Relaxed structures: Fm-3m Pt(110) on Pm-3m TmAu(110)

3 cells of Pt(110) on 2 of TmAu(110), with [1-1-2] along [1-10]; the film is strained by +3.0% and +3.0% in the plane and −2.7% along its normal. The learned potential PET-MAD placed the film on the substrate, for up to three pairs of terminations. DFT then relaxed up to 6 Å on each side of the interface, with the rest of the substrate held and the rest of the film rigid, and the same atoms of each slab alone.

The interface (10 Au, 27 Pt and 10 Tm atoms), relaxed in r2SCAN+rVV10:
47
Lattice="0 4.9633 0 -7.0191 0 0 0 0 38.4" pbc="T T F"
Tm -3.51 4.962 7.684
Tm -0.001 4.962 7.684
Au -5.27 2.479 7.993
Au -1.76 2.479 7.993
Au -5.265 4.957 10.178
Au -1.755 4.957 10.178
Tm -3.512 2.475 10.376
Tm -0.003 2.475 10.376
Tm -3.51 0 12.924
Tm 0 0 12.924
Au -5.264 2.482 12.924
Au -1.755 2.482 12.924
Au -5.157 0.054 15.318
Tm -0.005 2.486 15.285
Au -1.894 4.904 15.371
Tm -3.519 2.48 15.451
Tm -7.015 0.016 17.726
Au -5.358 2.404 17.671
Au -1.665 2.596 17.657
Tm -3.502 0.023 18.284
Pt -3.503 2.51 19.749
Pt -1.273 0.95 19.846
Pt -5.73 4.076 19.85
Pt -3.501 0.031 21.143
Pt -5.858 1.611 21.068
Pt -1.145 3.415 21.066
Pt -1.154 0.874 22.522
Pt -3.502 2.514 22.49
Pt -5.85 4.156 22.525
Pt -5.838 1.69 23.826
Pt -1.171 3.343 23.825
Pt -3.504 0.035 23.863
Pt -1.167 0.865 25.212
Pt -3.507 2.519 25.212
Pt -5.847 4.173 25.212
Pt -3.504 0.039 26.537
Pt -5.843 1.694 26.537
Pt -1.164 3.348 26.537
Pt -1.16 0.869 27.856
Pt -3.5 2.523 27.856
Pt -5.84 4.178 27.856
Pt -3.491 0.043 29.373
Pt -5.831 1.697 29.373
Pt -1.152 3.351 29.373
Pt -1.148 0.87 30.45
Pt -3.488 2.524 30.45
Pt -5.828 4.178 30.45

The slab of Pm-3m TmAu(110) alone (10 Au and 10 Tm atoms), relaxed in r2SCAN+rVV10:
20
Lattice="0 4.9633 0 -7.0191 0 0 0 0 24" pbc="T T F"
Tm -3.51 4.962 6.768
Tm -0.001 4.962 6.768
Au -5.27 2.479 7.078
Au -1.76 2.479 7.078
Au -5.265 4.957 9.262
Au -1.755 4.957 9.262
Tm -3.512 2.475 9.46
Tm -0.003 2.475 9.46
Tm -3.51 0 12.009
Tm 0 0 12.009
Au -5.264 2.482 12.009
Au -1.755 2.482 12.009
Tm -3.51 2.479 14.417
Tm -0.001 2.479 14.417
Au -5.266 4.96 14.509
Au -1.756 4.96 14.509
Au -5.265 2.479 16.714
Au -1.755 2.479 16.714
Tm -3.51 4.962 16.929
Tm 0 4.962 16.929

The strained slab of Fm-3m Pt(110) alone (27 Pt atoms), relaxed in r2SCAN+rVV10:
27
Lattice="0 4.9633 0 -7.0191 0 0 0 0 24" pbc="T T F"
Pt -0.864 0.646 6.776
Pt -3.203 2.301 6.776
Pt -5.542 3.955 6.775
Pt -5.597 1.511 7.8
Pt -0.917 3.166 7.801
Pt -3.257 4.82 7.802
Pt -1.168 0.843 9.363
Pt -3.508 2.498 9.363
Pt -5.847 4.153 9.363
Pt -3.538 0.037 10.607
Pt -5.878 1.691 10.607
Pt -1.198 3.345 10.607
Pt -1.168 0.861 12.004
Pt -3.507 2.515 12.004
Pt -5.847 4.17 12.004
Pt -3.504 0.035 13.33
Pt -5.844 1.69 13.33
Pt -1.164 3.344 13.33
Pt -1.161 0.865 14.649
Pt -3.5 2.519 14.649
Pt -5.84 4.174 14.649
Pt -3.492 0.038 16.166
Pt -5.832 1.693 16.166
Pt -1.152 3.347 16.166
Pt -1.149 0.866 17.242
Pt -3.488 2.52 17.242
Pt -5.828 4.174 17.242
